Relaxed crystal structures

Zr2SiAsTe2 (P-4m2), relaxed in optB86b-vdW:
{"group": "P-4m2", "cell": {"a": 3.74, "c": 9.851}, "sites": [["Zr", "2g", 0, 0.5, 0.2108], ["Si", "1a", 0, 0, 0], ["As", "1b", 0.5, 0.5, 0], ["Te", "2g", 0, 0.5, 0.6506]]}

NaZr3Te6 (P-3m1), relaxed in optB86b-vdW:
{"group": "P-3m1", "cell": {"a": 3.975, "c": 21.2}, "sites": [["Na", "1a", 0, 0, 0], ["Zr", "1b", 0, 0, 0.5], ["Zr", "2c", 0, 0, 0.1887], ["Te", "2d", "1/3", "2/3", 0.102], ["Te", "2d", "1/3", "2/3", 0.4157], ["Te", "2d", "1/3", "2/3", 0.7284]]}

NaZr3Te6 (P-31m), relaxed in optB86b-vdW:
{"group": "P-31m", "cell": {"a": 6.878, "c": 7.653}, "sites": [["Na", "1b", 0, 0, 0.5], ["Zr", "1a", 0, 0, 0], ["Zr", "2c", "1/3", "2/3", 0], ["Te", "6k", 0.3388, 0, 0.2349]]}

NaZr3Te6 (P-31m), relaxed in rev-vdW-DF2:
{"group": "P-31m", "cell": {"a": 6.889, "c": 7.646}, "sites": [["Na", "1b", 0, 0, 0.5], ["Zr", "1a", 0, 0, 0], ["Zr", "2c", "1/3", "2/3", 0], ["Te", "6k", 0.3388, 0, 0.235]]}

Zr2GeAsTe2 (P-4m2), relaxed in optB86b-vdW:
{"group": "P-4m2", "cell": {"a": 3.793, "c": 9.67}, "sites": [["Zr", "2g", 0, 0.5, 0.2165], ["Ge", "1a", 0, 0, 0], ["As", "1b", 0.5, 0.5, 0], ["Te", "2g", 0, 0.5, 0.6471]]}

LiZr3Te6 (P-3m1), relaxed in optB86b-vdW:
{"group": "P-3m1", "cell": {"a": 3.958, "c": 20.456}, "sites": [["Li", "1a", 0, 0, 0], ["Zr", "1b", 0, 0, 0.5], ["Zr", "2c", 0, 0, 0.176], ["Te", "2d", "1/3", "2/3", 0.0857], ["Te", "2d", "1/3", "2/3", 0.4122], ["Te", "2d", "1/3", "2/3", 0.7374]]}

LiZr3Te6 (P-31m), relaxed in optB86b-vdW:
{"group": "P-31m", "cell": {"a": 6.847, "c": 6.911}, "sites": [["Li", "1b", 0, 0, 0.5], ["Zr", "1a", 0, 0, 0], ["Zr", "2c", "1/3", "2/3", 0], ["Te", "6k", 0.3382, 0, 0.2618]]}

Zr2TaTe6 (C2/m), relaxed in optB86b-vdW:
{"group": "C2/m", "cell": {"a": 15.037, "b": 3.835, "c": 9.457, "beta": 109.15}, "sites": [["Zr", "4i", 0.3347, 0, 0.6681], ["Ta", "2a", 0, 0, 0], ["Te", "4i", 0.0175, 0, 0.3063], ["Te", "4i", 0.3131, 0, 0.3522], ["Te", "4i", 0.359, 0, 0.9832]]}
